Relaxed structures from a DFT study of interstitial H in a stack of amorphous Al2O3 between TiN(001) electrodes with 5.2 more O per nm²

They can include metastable forms and reference structures, such as a clean host or a free molecule. Learned potentials proposed many of the starting structures, and made any amorphous part.

A periodic cell (Al68HN65O114Ti65), relaxed in r2SCAN:
313
Lattice="10.79 0 0 0 10.79 0 0.1492 -0.0123 27.499" pbc="T T T"
Ti 8.819 4.154 0.027
N 0.967 0.54 0.141
N 9.304 2.175 0.135
N 6.795 3.819 0.142
N 0.167 4.61 0.107
Ti 2.311 5.027 0.08
N 4.32 5.462 0.093
N 8.48 6.349 0.117
Ti 10.618 6.848 0.091
Ti 8.061 8.481 0.072
N 7.621 10.459 0.142
N 5.146 1.317 0.153
N 2.666 2.978 0.15
N 1.831 7.157 0.237
N 5.938 7.956 0.194
N 10.114 8.84 0.185
N 3.49 9.614 0.206
N 8.871 4.234 2.138
N 9.704 0.101 2.199
Ti 0.976 0.534 2.235
N 3.069 0.915 2.211
Ti 5.143 1.341 2.214
N 7.213 1.747 2.2
Ti 9.294 2.135 2.218
N 0.582 2.576 2.183
Ti 2.686 2.971 2.229
N 4.727 3.399 2.231
Ti 6.766 3.794 2.219
Ti 0.174 4.607 2.199
N 2.244 5.056 2.189
Ti 4.328 5.462 2.242
N 6.384 5.895 2.164
Ti 8.448 6.321 2.198
N 10.541 6.734 2.19
N 3.898 7.551 2.224
Ti 5.924 7.977 2.225
N 8.039 8.4 2.18
N 1.41 9.236 2.223
Ti 3.486 9.639 2.241
N 5.553 10.051 2.21
Ti 7.625 10.487 2.236
Ti 1.861 7.16 2.259
Ti 10.128 8.861 2.262
Ti 9.705 0.096 4.332
N 0.99 0.503 4.33
N 5.144 1.329 4.327
Ti 7.216 1.748 4.346
N 9.292 2.161 4.32
N 2.653 2.99 4.329
N 6.799 3.821 4.33
Ti 8.877 4.243 4.316
N 0.162 4.654 4.316
Ti 2.234 5.066 4.317
N 4.313 5.477 4.35
Ti 6.389 5.889 4.318
N 8.461 6.314 4.317
Ti 10.532 6.728 4.3
N 1.819 7.143 4.348
N 5.971 7.971 4.332
Ti 8.045 8.389 4.309
Ti 1.402 9.217 4.336
N 3.48 9.629 4.337
Ti 5.556 10.047 4.35
N 7.633 10.466 4.335
Ti 3.072 0.91 4.354
Ti 0.58 2.581 4.354
Ti 4.73 3.401 4.37
Ti 3.894 7.557 4.371
N 10.12 8.809 4.351
Ti 0.98 0.477 6.433
Ti 5.148 1.312 6.424
Ti 9.308 2.138 6.429
Ti 2.644 2.985 6.428
Ti 0.152 4.681 6.417
Ti 8.486 6.35 6.422
N 10.524 6.734 6.448
Ti 5.995 7.98 6.423
Ti 3.472 9.624 6.425
Ti 7.657 10.449 6.429
N 9.711 0.083 6.464
N 3.064 0.908 6.487
N 7.225 1.739 6.478
N 0.578 2.583 6.487
N 4.725 3.401 6.498
Ti 6.808 3.827 6.451
N 8.882 4.243 6.476
N 2.226 5.068 6.485
Ti 4.304 5.486 6.468
N 6.396 5.901 6.476
Ti 1.774 7.149 6.454
N 3.897 7.556 6.498
N 8.049 8.395 6.488
Ti 10.112 8.806 6.464
N 1.398 9.214 6.475
N 5.562 10.041 6.477
N 1.021 0.501 8.492
N 5.132 1.318 8.493
N 9.312 2.163 8.476
N 2.65 2.97 8.506
N 6.817 3.809 8.505
N 4.322 5.488 8.527
N 8.45 6.345 8.505
N 1.781 7.131 8.482
N 5.998 7.971 8.508
N 10.093 8.81 8.54
N 3.483 9.619 8.5
N 7.646 10.464 8.538
Ti 4.665 3.32 8.635
Ti 8.913 4.229 8.631
N 0.14 4.685 8.562
Ti 3.92 7.603 8.64
Ti 3.057 0.872 8.682
Ti 7.244 1.688 8.662
Ti 0.608 2.564 8.654
Ti 2.148 5.107 8.712
Ti 6.471 5.95 8.677
Ti 5.543 10.044 8.732
Ti 8.006 8.455 8.838
Ti 1.406 9.188 8.807
Ti 9.769 0.108 8.89
Ti 10.435 6.772 8.975
O 7.189 1.936 10.467
O 4.849 3.586 10.513
O 8.656 4.133 10.542
O 2.502 5.175 10.493
O 6.292 5.593 10.486
O 3.928 7.315 10.521
O 1.57 8.988 10.519
O 5.503 9.961 10.543
O 9.997 0.198 10.576
O 3.1 0.918 10.615
O 0.584 2.619 10.586
Al 4.406 5.521 10.69
O 10.131 6.906 10.703
Al 6.774 3.782 10.792
O 7.882 8.558 10.788
Al 10.017 3.448 11.453
Al 2.656 8.093 11.546
Al 1.961 1.91 11.624
Al 4.365 0.154 11.73
Al 9.243 7.991 11.796
Al 6.832 9.663 11.907
Al 7.32 1.499 12.225
Al 1.941 5.001 12.226
O 2.671 3.379 12.258
Al 10.083 0.112 12.399
O 0.185 4.547 12.437
O 4.451 5.251 12.448
O 3.589 9.386 12.354
O 8.257 10.695 12.41
O 5.974 0.345 12.521
O 9.118 2.271 12.461
O 6.403 3.127 12.498
O 1.995 6.788 12.543
O 10.436 9.124 12.503
Al 4.501 3.322 12.635
O 0.999 0.939 12.735
O 4.006 1.494 12.942
O 6.057 8.594 13.22
O 8.643 7.778 13.495
Al 4.399 8.776 13.793
Al 4.857 5.657 14.146
Al 10.449 8.344 14.093
Al 9.285 2.54 14.195
O 10.025 0.512 14.318
Al 10.809 4.694 14.253
O 8.989 4.313 14.364
O 1.93 4.954 14.351
O 6.57 6.122 14.44
O 10.726 6.535 14.396
Al 1.982 6.858 14.416
O 3.859 7.176 14.378
O 1.494 8.627 14.389
Al 0.966 1.306 14.527
O 4.462 3.902 14.466
Al 7.139 7.953 14.474
Al 4.019 1.066 14.659
O 0.145 2.886 14.687
O 2.583 2.043 14.937
O 3.848 10.073 14.92
O 7.948 1.692 14.992
Al 2.886 3.73 15.285
Al 7.798 5.174 15.275
O 7.497 9.656 15.323
Al 8.72 0.086 15.393
Al 2.273 9.543 15.64
O 9.999 8.66 15.798
O 1.336 0.186 15.902
O 5.189 1.499 15.918
Al 6.692 2.346 15.97
O 1.5 6.849 16.214
Al 10.4 6.816 16.197
O 6.099 7.927 16.155
O 6.936 4.026 16.279
O 8.657 6.301 16.359
O 0.097 4.913 16.516
H 0.997 5.379 16.466
O 4.317 5.516 16.559
O 2.352 3.7 17.048
Al 6.89 9.304 16.962
O 8.931 0.102 17.192
Al 5.42 6.67 17.157
O 2.772 8.816 17.198
Al 9.794 9.237 17.505
O 10.802 1.963 17.566
Al 0.64 3.601 17.62
Al 1.324 0.68 17.654
O 6.989 1.906 17.706
O 3.294 0.834 17.82
Al 5.106 1.391 17.82
Al 1.697 7.442 17.852
O 10.522 7.462 17.949
O 5.653 10.202 17.917
Al 3.615 4.684 17.958
O 8.136 8.504 17.962
O 0.547 9.89 18.043
Al 8.251 6.72 18.051
O 4.88 3.307 18.178
Al 6.854 3.858 18.157
O 6.699 5.868 18.161
Al 4.12 9.27 18.201
Al 8.989 1.682 18.272
O 8.74 3.557 18.348
O 2.316 5.892 18.51
O 4.715 7.611 18.485
O 0.378 3.934 19.385
O 1.475 0.718 19.547
O 9.158 6.145 19.508
Al 3.209 1.003 19.622
O 5.045 1.247 19.744
Al 9.444 4.394 19.721
O 1.451 7.875 19.663
O 4.303 5.262 19.761
Al 0.931 9.794 19.806
O 3.747 9.901 19.825
O 6.629 3.772 19.908
Al 10.442 7.417 19.91
O 9.183 1.226 20.023
Al 5.276 6.886 20.082
O 9.984 9.206 20.084
O 3.07 2.756 20.185
Al 4.87 3.316 20.15
Al 2.742 6.293 20.191
Al 5.641 10.289 20.294
O 6.215 8.514 20.371
Al 1.55 3.464 20.694
Al 8.819 10.319 21.025
O 3.762 7.46 21.089
O 7.095 0.154 21.205
O 1.867 5.143 21.227
O 8.893 3.869 21.325
O 6.533 6.188 21.255
O 1.669 9.796 21.434
Al 6.903 4.379 21.544
O 10.642 6.847 21.647
Al 3.381 9.157 21.642
Al 9.627 2.107 21.661
Al 6.962 7.833 21.819
O 0.547 2.649 21.878
O 5.338 3.45 21.927
O 8.482 8.68 22.033
O 4.899 10.071 21.96
O 9.893 0.316 22.237
Al 0.932 5.759 22.559
Al 6.031 0.385 22.722
Al 0.655 10.441 22.753
Al 9.74 7.783 22.881
O 7.28 4.629 23.286
O 4.711 1.361 23.44
O 9.022 2.436 23.407
O 2.748 3.475 23.417
O 1.617 0.902 23.549
Al 4.487 3.314 23.545
O 6.407 7.725 23.514
O 0.224 8.86 23.496
O 3.029 9.424 23.485
Al 1.23 2.692 23.648
O 0.132 4.563 23.618
O 2.006 6.723 23.578
Al 9.004 4.311 23.667
O 9.008 6.436 23.73
O 4.67 5.282 23.799
O 7.341 10.617 23.816
Al 3.291 0.367 24.007
Al 6.272 5.94 23.99
Al 1.82 8.365 24.243
Al 8.52 1.073 24.465
Al 3.247 5.881 24.584
Al 6.948 9.034 24.648
O 0.687 2.869 25.447
O 4.863 3.308 25.4
O 9.718 0.25 25.464
O 9.195 4.517 25.53
Al 0.336 4.753 25.516
Al 8.748 6.468 25.526
O 3.772 7.312 25.519
O 7.433 1.819 25.616
O 6.904 6.011 25.626
O 8.232 8.284 25.617
O 5.665 9.713 25.612
O 3.253 0.763 25.681
O 2.143 5.079 25.691
O 10.63 6.549 25.752
O 1.564 9.111 25.755
Ti 4.887 3.359 27.111
Ti 9.856 0.099 27.223
Ti 7.329 1.716 27.346
Ti 0.748 2.507 27.289
Ti 3.988 7.543 27.274
Ti 3.237 0.905 27.393
Ti 5.651 9.995 27.352
Ti 6.475 5.899 27.484
Ti 1.559 9.257 27.473

A periodic cell (Al68HN65O114Ti65), relaxed in r2SCAN:
313
Lattice="10.79 0 0 0 10.79 0 0.1492 -0.0123 27.499" pbc="T T T"
Ti 8.818 4.154 0.029
N 0.964 0.54 0.14
N 9.302 2.175 0.135
N 6.794 3.819 0.143
N 0.164 4.607 0.109
Ti 2.307 5.027 0.08
N 4.316 5.465 0.092
N 8.478 6.35 0.117
Ti 10.615 6.847 0.093
Ti 8.059 8.482 0.073
N 7.619 10.46 0.143
N 5.143 1.316 0.152
N 2.662 2.977 0.15
N 1.829 7.157 0.237
N 5.934 7.955 0.194
N 10.112 8.84 0.186
N 3.487 9.612 0.205
N 8.868 4.233 2.14
N 9.701 0.1 2.202
Ti 0.973 0.534 2.235
N 3.066 0.914 2.212
Ti 5.14 1.34 2.214
N 7.21 1.746 2.201
Ti 9.292 2.134 2.219
N 0.579 2.575 2.186
Ti 2.682 2.97 2.23
N 4.724 3.398 2.231
Ti 6.764 3.793 2.219
Ti 0.171 4.604 2.201
N 2.241 5.055 2.19
Ti 4.325 5.463 2.243
N 6.381 5.894 2.165
Ti 8.444 6.321 2.199
N 10.538 6.733 2.191
N 3.895 7.55 2.227
Ti 5.919 7.976 2.225
N 8.036 8.4 2.182
N 1.407 9.235 2.225
Ti 3.482 9.638 2.24
N 5.55 10.05 2.211
Ti 7.622 10.486 2.237
Ti 1.859 7.16 2.26
Ti 10.126 8.861 2.263
Ti 9.702 0.094 4.335
N 0.986 0.502 4.332
N 5.141 1.328 4.327
Ti 7.213 1.747 4.348
N 9.289 2.16 4.323
N 2.65 2.989 4.331
N 6.796 3.819 4.332
Ti 8.874 4.241 4.318
N 0.159 4.653 4.319
Ti 2.23 5.065 4.317
Ti 6.386 5.888 4.321
N 8.458 6.313 4.319
Ti 10.529 6.726 4.301
N 5.967 7.97 4.333
Ti 8.042 8.388 4.309
Ti 1.398 9.215 4.338
N 3.476 9.628 4.338
N 7.63 10.464 4.337
Ti 3.068 0.909 4.357
Ti 0.577 2.58 4.357
Ti 4.726 3.4 4.371
N 4.309 5.476 4.351
N 1.816 7.142 4.351
Ti 3.89 7.556 4.375
N 10.116 8.807 4.353
Ti 5.553 10.046 4.353
Ti 0.973 0.475 6.437
Ti 5.145 1.312 6.425
Ti 9.306 2.136 6.434
Ti 2.637 2.987 6.431
Ti 0.149 4.68 6.422
Ti 8.484 6.349 6.425
N 10.521 6.732 6.45
Ti 5.994 7.976 6.425
Ti 3.464 9.619 6.426
Ti 7.657 10.443 6.432
N 9.707 0.08 6.469
N 3.059 0.907 6.488
N 7.222 1.737 6.479
N 0.574 2.582 6.491
N 4.721 3.4 6.499
Ti 6.806 3.828 6.454
N 8.879 4.242 6.48
N 2.222 5.067 6.488
Ti 4.298 5.484 6.47
N 6.393 5.899 6.479
Ti 1.769 7.145 6.458
N 3.893 7.554 6.5
N 8.046 8.392 6.489
Ti 10.107 8.802 6.468
N 1.393 9.211 6.478
N 5.558 10.039 6.479
N 1.015 0.498 8.497
N 5.129 1.318 8.489
N 9.312 2.157 8.483
N 2.644 2.974 8.508
N 6.815 3.81 8.509
N 4.316 5.487 8.529
N 8.449 6.345 8.512
N 1.777 7.13 8.488
N 5.996 7.968 8.509
N 10.087 8.8 8.546
N 3.471 9.615 8.505
N 7.644 10.456 8.548
Ti 4.659 3.321 8.638
Ti 8.912 4.229 8.639
N 0.136 4.686 8.568
Ti 3.916 7.598 8.637
Ti 3.051 0.87 8.671
Ti 7.243 1.685 8.656
Ti 0.599 2.563 8.665
Ti 2.147 5.107 8.729
Ti 6.465 5.95 8.677
Ti 5.539 10.04 8.716
Ti 1.398 9.181 8.815
Ti 9.768 0.096 8.9
Ti 8.004 8.447 8.861
Ti 10.426 6.768 8.997
O 7.194 1.942 10.454
O 4.843 3.594 10.512
O 2.495 5.189 10.51
O 6.291 5.597 10.49
O 3.926 7.315 10.524
O 1.518 8.968 10.535
O 5.489 9.95 10.527
O 10.011 0.139 10.588
O 3.103 0.931 10.597
O 0.574 2.629 10.596
O 8.659 4.149 10.55
Al 4.408 5.525 10.712
O 10.109 6.878 10.734
Al 6.772 3.782 10.78
O 7.876 8.525 10.829
Al 10.021 3.476 11.481
Al 2.643 8.087 11.528
Al 1.963 1.912 11.614
Al 4.358 0.17 11.707
Al 9.189 7.887 11.865
Al 6.815 9.689 11.868
Al 7.331 1.511 12.209
O 2.671 3.381 12.254
Al 1.938 5.006 12.253
O 3.551 9.406 12.32
Al 10.074 0.076 12.405
O 9.101 2.276 12.44
O 8.246 10.688 12.397
O 5.973 0.377 12.47
O 6.407 3.136 12.483
O 0.192 4.563 12.482
O 4.464 5.252 12.472
Al 4.506 3.325 12.634
O 2.001 6.804 12.571
O 10.294 9.042 12.642
O 1.039 0.876 12.693
O 4.009 1.5 12.928
O 6.013 8.656 13.192
O 8.449 7.442 13.514
Al 4.349 8.796 13.751
O 10.054 0.547 14.246
Al 9.293 2.51 14.177
Al 4.894 5.627 14.194
Al 10.631 8.393 14.23
O 8.995 4.338 14.274
O 1.964 4.961 14.339
Al 0.093 4.621 14.364
O 10.662 6.564 14.442
Al 2.085 6.842 14.444
O 3.908 7.182 14.373
O 1.599 8.634 14.42
Al 0.993 1.276 14.481
O 4.472 3.874 14.467
Al 8.3 5.905 14.5
O 6.548 6.19 14.493
Al 6.965 8.086 14.545
Al 4.042 1.089 14.645
O 0.166 2.837 14.62
O 2.592 2.042 14.918
O 3.879 10.094 14.901
O 8.05 1.634 15.059
Al 2.897 3.724 15.287
O 7.43 9.724 15.31
Al 8.89 10.711 15.406
O 9.909 9.087 15.674
Al 2.349 9.577 15.683
O 1.363 0.189 15.889
O 5.202 1.487 15.924
Al 6.755 2.226 15.991
H 7.873 4.232 16.091
O 8.734 6.398 16.204
O 1.554 6.859 16.189
O 6.065 8.009 16.204
O 6.967 3.949 16.283
Al 10.587 6.449 16.287
O 10.739 4.715 16.363
O 4.357 5.517 16.52
O 2.382 3.7 17.032
Al 6.936 9.378 16.999
Al 5.497 6.638 17.127
O 2.842 8.812 17.21
O 8.892 0.08 17.256
Al 0.645 3.623 17.515
Al 9.822 9.226 17.483
Al 1.335 0.696 17.647
O 10.811 1.957 17.552
O 6.961 1.869 17.745
O 3.28 0.892 17.817
Al 5.084 1.419 17.833
Al 1.736 7.445 17.82
O 10.552 7.464 17.828
Al 3.625 4.697 17.922
Al 8.304 6.699 17.918
O 8.167 8.478 17.924
O 0.587 9.876 18.014
O 5.677 10.197 18
O 6.779 5.817 18.083
O 4.895 3.331 18.169
Al 6.844 3.823 18.186
Al 4.19 9.191 18.235
Al 9.012 1.662 18.274
O 8.711 3.521 18.35
O 2.359 5.907 18.492
O 4.774 7.541 18.492
O 0.383 3.945 19.316
O 9.206 6.139 19.41
O 1.467 0.712 19.547
Al 3.198 1.008 19.618
O 1.433 7.86 19.631
Al 9.456 4.387 19.68
O 5.023 1.264 19.755
O 4.312 5.251 19.788
Al 0.943 9.782 19.784
O 3.742 9.887 19.809
O 6.615 3.768 19.926
Al 10.44 7.412 19.893
O 9.2 1.224 20.03
O 9.985 9.201 20.042
Al 5.276 6.877 20.115
O 3.061 2.763 20.181
Al 4.851 3.338 20.168
Al 2.747 6.28 20.183
Al 5.647 10.306 20.269
O 6.202 8.518 20.388
Al 1.526 3.468 20.637
Al 8.831 10.327 21.008
O 3.751 7.459 21.084
O 7.101 0.157 21.192
O 1.848 5.139 21.203
O 8.906 3.88 21.298
O 6.554 6.19 21.259
O 1.667 9.777 21.42
Al 6.914 4.376 21.548
O 10.628 6.845 21.631
Al 3.385 9.163 21.63
Al 9.636 2.112 21.651
Al 6.978 7.842 21.816
O 0.554 2.663 21.857
O 5.341 3.455 21.942
O 4.888 10.099 21.941
O 8.498 8.688 22.019
O 9.905 0.315 22.233
Al 0.924 5.756 22.542
Al 6.032 0.395 22.706
Al 0.669 10.438 22.743
Al 9.749 7.789 22.876
O 7.291 4.632 23.287
O 4.717 1.367 23.447
O 9.024 2.439 23.395
O 2.754 3.505 23.442
O 1.631 0.913 23.526
O 6.418 7.733 23.51
O 0.237 8.858 23.492
O 3.032 9.426 23.478
Al 1.239 2.704 23.631
Al 4.494 3.318 23.555
O 0.132 4.562 23.613
O 2.002 6.713 23.564
Al 9.01 4.311 23.671
O 9.013 6.447 23.73
O 4.681 5.289 23.801
O 7.339 10.622 23.807
Al 3.298 0.369 24
Al 6.282 5.947 23.986
Al 1.835 8.356 24.242
Al 8.522 1.075 24.456
Al 3.239 5.861 24.569
Al 6.95 9.043 24.646
O 0.687 2.869 25.44
O 4.865 3.313 25.407
O 9.716 0.252 25.461
O 9.197 4.518 25.529
Al 0.335 4.754 25.515
Al 8.75 6.474 25.525
O 3.749 7.307 25.506
O 7.438 1.821 25.613
O 6.907 6.015 25.625
O 8.232 8.29 25.619
O 5.664 9.713 25.611
O 3.247 0.761 25.677
O 2.138 5.081 25.695
O 10.63 6.55 25.755
O 1.565 9.108 25.752
Ti 4.886 3.36 27.118
Ti 9.853 0.1 27.22
Ti 7.327 1.716 27.342
Ti 0.746 2.506 27.28
Ti 3.98 7.54 27.261
Ti 3.234 0.905 27.389
Ti 5.647 9.994 27.352
Ti 6.473 5.902 27.482
Ti 1.555 9.257 27.469

A periodic cell (Al68N65O114Ti65), relaxed in HSE06:
312
Lattice="10.79 0 0 0 10.79 0 0.1492 -0.0123 27.499" pbc="T T T"
Ti 8.829 4.133 0.056
N 0.17 4.602 0.138
Ti 2.297 5.018 0.097
N 4.319 5.451 0.13
N 8.47 6.35 0.149
Ti 10.615 6.835 0.125
Ti 8.057 8.481 0.091
N 0.969 0.534 0.152
N 5.147 1.312 0.173
N 9.301 2.176 0.154
N 2.666 2.976 0.168
N 6.81 3.819 0.166
N 5.936 7.941 0.22
N 10.113 8.823 0.211
N 3.482 9.613 0.224
N 7.626 10.448 0.172
N 1.821 7.148 0.268
N 8.873 4.234 2.146
N 9.701 0.097 2.185
Ti 0.939 0.527 2.249
N 3.071 0.913 2.219
Ti 5.171 1.363 2.232
N 7.212 1.738 2.207
Ti 9.272 2.092 2.248
N 0.58 2.573 2.193
N 4.729 3.386 2.22
Ti 6.736 3.817 2.239
Ti 0.182 4.576 2.242
N 2.245 5.045 2.197
N 6.381 5.894 2.165
Ti 8.425 6.346 2.231
N 10.539 6.727 2.206
N 3.89 7.545 2.228
N 8.036 8.393 2.187
N 1.412 9.234 2.222
N 5.549 10.038 2.226
Ti 2.715 2.957 2.255
Ti 4.34 5.43 2.268
Ti 1.885 7.154 2.283
Ti 5.895 7.939 2.251
Ti 10.153 8.896 2.281
Ti 3.446 9.657 2.264
Ti 7.668 10.459 2.26
Ti 9.704 0.111 4.33
N 0.995 0.499 4.332
N 5.139 1.323 4.322
Ti 7.201 1.738 4.343
N 9.295 2.158 4.323
Ti 0.585 2.618 4.348
N 2.647 2.984 4.329
N 6.802 3.809 4.331
Ti 8.92 4.237 4.314
N 0.163 4.65 4.322
Ti 2.183 5.083 4.319
Ti 6.418 5.881 4.318
N 8.459 6.307 4.321
Ti 10.508 6.674 4.301
N 5.976 7.967 4.333
Ti 8.018 8.387 4.306
N 10.113 8.8 4.347
Ti 1.428 9.186 4.336
N 3.478 9.619 4.336
Ti 5.532 10.056 4.344
N 7.628 10.467 4.34
Ti 3.091 0.867 4.355
Ti 4.71 3.367 4.37
N 4.309 5.475 4.351
N 1.814 7.14 4.351
Ti 3.914 7.595 4.37
Ti 0.942 0.467 6.422
Ti 5.175 1.343 6.402
Ti 9.283 2.106 6.409
Ti 2.671 2.987 6.407
Ti 6.77 3.853 6.435
Ti 0.164 4.667 6.393
Ti 8.471 6.374 6.404
N 10.524 6.725 6.433
Ti 1.786 7.142 6.442
Ti 5.971 7.941 6.402
Ti 3.436 9.628 6.401
Ti 7.698 10.414 6.412
N 9.708 0.078 6.47
N 3.063 0.906 6.477
N 7.225 1.728 6.468
N 0.575 2.577 6.477
N 4.723 3.392 6.497
N 8.884 4.239 6.464
N 2.218 5.06 6.477
Ti 4.308 5.456 6.457
N 6.397 5.904 6.474
N 3.893 7.554 6.493
N 8.043 8.387 6.474
Ti 10.13 8.822 6.453
N 1.4 9.211 6.471
N 5.559 10.034 6.453
N 9.312 2.156 8.449
N 1.025 0.497 8.465
N 5.131 1.321 8.462
N 2.651 2.967 8.479
N 6.817 3.812 8.462
N 0.136 4.68 8.54
N 4.31 5.487 8.491
N 8.44 6.344 8.479
N 1.78 7.128 8.455
N 5.993 7.961 8.484
N 10.093 8.807 8.51
N 3.476 9.613 8.475
N 7.646 10.459 8.513
Ti 7.237 1.676 8.644
Ti 4.648 3.308 8.627
Ti 8.927 4.207 8.623
Ti 3.936 7.608 8.638
Ti 3.055 0.856 8.666
Ti 0.606 2.583 8.663
Ti 2.141 5.114 8.726
Ti 6.481 5.94 8.665
Ti 5.535 10.041 8.716
Ti 1.417 9.167 8.793
Ti 9.783 0.107 8.873
Ti 10.409 6.765 8.95
Ti 7.983 8.459 8.851
O 7.185 1.936 10.42
O 4.845 3.601 10.445
O 6.288 5.587 10.449
O 10.015 0.173 10.537
O 8.657 4.125 10.502
O 2.483 5.174 10.482
O 3.92 7.304 10.49
O 1.586 8.969 10.483
O 5.497 9.947 10.501
O 3.112 0.925 10.581
O 0.574 2.633 10.561
Al 4.398 5.51 10.702
O 10.102 6.923 10.653
Al 6.762 3.774 10.776
O 7.877 8.535 10.761
Al 10.002 3.46 11.478
Al 2.654 8.085 11.547
Al 1.971 1.913 11.607
Al 4.364 0.153 11.724
Al 9.237 7.984 11.812
Al 6.828 9.647 11.909
Al 7.329 1.486 12.192
O 2.684 3.381 12.223
Al 1.913 4.995 12.273
O 3.597 9.379 12.33
O 8.26 10.677 12.336
Al 10.09 0.087 12.382
O 9.083 2.263 12.422
O 6.376 3.107 12.447
O 5.98 0.341 12.467
O 0.163 4.552 12.452
O 4.481 5.239 12.45
O 1.987 6.79 12.528
O 10.431 9.1 12.513
O 1.021 0.908 12.677
Al 4.496 3.323 12.68
O 4.017 1.487 12.938
O 6.05 8.588 13.213
O 8.615 7.784 13.491
Al 4.392 8.773 13.788
Al 10.415 8.345 14.146
O 10.025 0.556 14.234
Al 9.287 2.462 14.182
Al 4.848 5.66 14.191
O 8.95 4.253 14.307
Al 10.78 4.645 14.342
O 1.921 4.956 14.293
O 10.71 6.552 14.432
Al 1.954 6.858 14.423
O 3.845 7.179 14.355
O 1.472 8.629 14.399
Al 0.974 1.277 14.479
O 4.426 3.905 14.467
O 6.565 6.118 14.472
Al 7.124 7.965 14.504
O 0.162 2.842 14.597
Al 4.024 1.066 14.669
O 2.579 2.034 14.899
O 3.835 10.072 14.901
O 7.995 1.609 15.023
Al 2.829 3.727 15.25
Al 7.819 5.148 15.269
O 7.412 9.703 15.312
Al 8.85 10.71 15.403
Al 2.267 9.537 15.643
O 9.876 9.092 15.67
O 1.347 0.195 15.889
O 5.197 1.507 15.919
Al 6.752 2.281 15.99
O 1.53 6.854 16.204
O 6.098 7.944 16.178
O 6.968 3.982 16.273
O 8.69 6.342 16.295
Al 10.547 6.459 16.263
O 10.712 4.722 16.357
O 4.362 5.543 16.535
O 2.359 3.719 17.003
Al 6.892 9.341 16.964
O 8.909 0.124 17.245
Al 5.469 6.668 17.174
O 2.792 8.83 17.207
Al 0.626 3.645 17.509
Al 9.798 9.248 17.455
Al 1.328 0.693 17.644
O 10.825 1.973 17.575
O 6.942 1.911 17.741
O 3.283 0.881 17.818
Al 5.089 1.433 17.822
Al 1.711 7.442 17.819
O 10.513 7.474 17.836
Al 3.605 4.702 17.891
O 8.149 8.517 17.941
Al 8.299 6.74 17.986
O 0.546 9.893 18.033
O 5.655 10.197 17.966
O 6.761 5.86 18.13
O 4.854 3.345 18.195
Al 6.861 3.844 18.153
Al 4.143 9.245 18.216
Al 9.035 1.674 18.281
O 8.72 3.519 18.382
O 2.351 5.908 18.502
O 4.74 7.594 18.507
O 0.38 3.965 19.326
O 1.478 0.713 19.547
O 9.199 6.158 19.466
Al 3.204 1.028 19.61
O 1.42 7.868 19.632
O 5.027 1.262 19.749
Al 9.451 4.399 19.698
O 4.31 5.286 19.809
Al 0.931 9.795 19.786
O 3.737 9.905 19.821
O 6.61 3.807 19.916
Al 10.439 7.432 19.907
O 9.2 1.229 20.054
Al 4.844 3.383 20.148
Al 5.261 6.907 20.12
O 9.99 9.212 20.105
O 3.058 2.773 20.2
Al 2.748 6.289 20.182
Al 5.629 10.319 20.275
O 6.187 8.537 20.41
Al 1.522 3.485 20.635
Al 8.828 10.348 21.026
O 3.731 7.479 21.097
O 7.089 0.161 21.216
O 1.85 5.152 21.221
O 8.906 3.887 21.322
O 6.529 6.218 21.292
O 1.659 9.795 21.427
Al 6.897 4.402 21.544
Al 3.374 9.185 21.618
Al 9.634 2.13 21.664
O 10.638 6.858 21.659
Al 6.957 7.866 21.837
O 0.556 2.686 21.874
O 5.334 3.477 21.943
O 4.87 10.12 21.958
O 8.48 8.699 22.052
O 9.891 0.339 22.267
Al 0.933 5.768 22.56
Al 6.024 0.404 22.713
Al 0.666 10.462 22.739
Al 9.742 7.799 22.88
O 7.295 4.652 23.291
O 9.025 2.453 23.425
O 1.626 0.935 23.54
O 4.717 1.386 23.467
O 2.754 3.536 23.495
O 6.421 7.747 23.544
O 0.222 8.885 23.5
O 3.013 9.448 23.488
Al 1.238 2.728 23.641
Al 4.495 3.337 23.558
O 0.137 4.573 23.641
O 2 6.722 23.608
Al 9.01 4.322 23.677
O 4.689 5.29 23.839
O 9.026 6.46 23.763
O 7.323 10.638 23.837
Al 3.292 0.389 24.006
Al 6.289 5.959 23.997
Al 1.807 8.382 24.227
Al 8.522 1.083 24.472
Al 3.24 5.859 24.599
Al 6.955 9.054 24.673
O 4.863 3.316 25.449
O 9.701 0.26 25.506
O 0.691 2.878 25.478
Al 0.331 4.757 25.534
Al 8.753 6.471 25.548
O 9.198 4.521 25.56
O 6.907 6.012 25.65
O 3.792 7.27 25.572
O 3.248 0.75 25.699
O 7.448 1.81 25.657
O 2.136 5.09 25.736
O 8.226 8.289 25.662
O 5.689 9.709 25.674
O 10.624 6.545 25.805
O 1.571 9.064 25.777
Ti 4.886 3.355 27.139
Ti 9.855 0.111 27.246
Ti 0.753 2.519 27.301
Ti 3.986 7.526 27.3
Ti 3.235 0.895 27.396
Ti 7.332 1.702 27.367
Ti 5.645 9.982 27.397
Ti 6.487 5.911 27.489
Ti 1.566 9.251 27.475
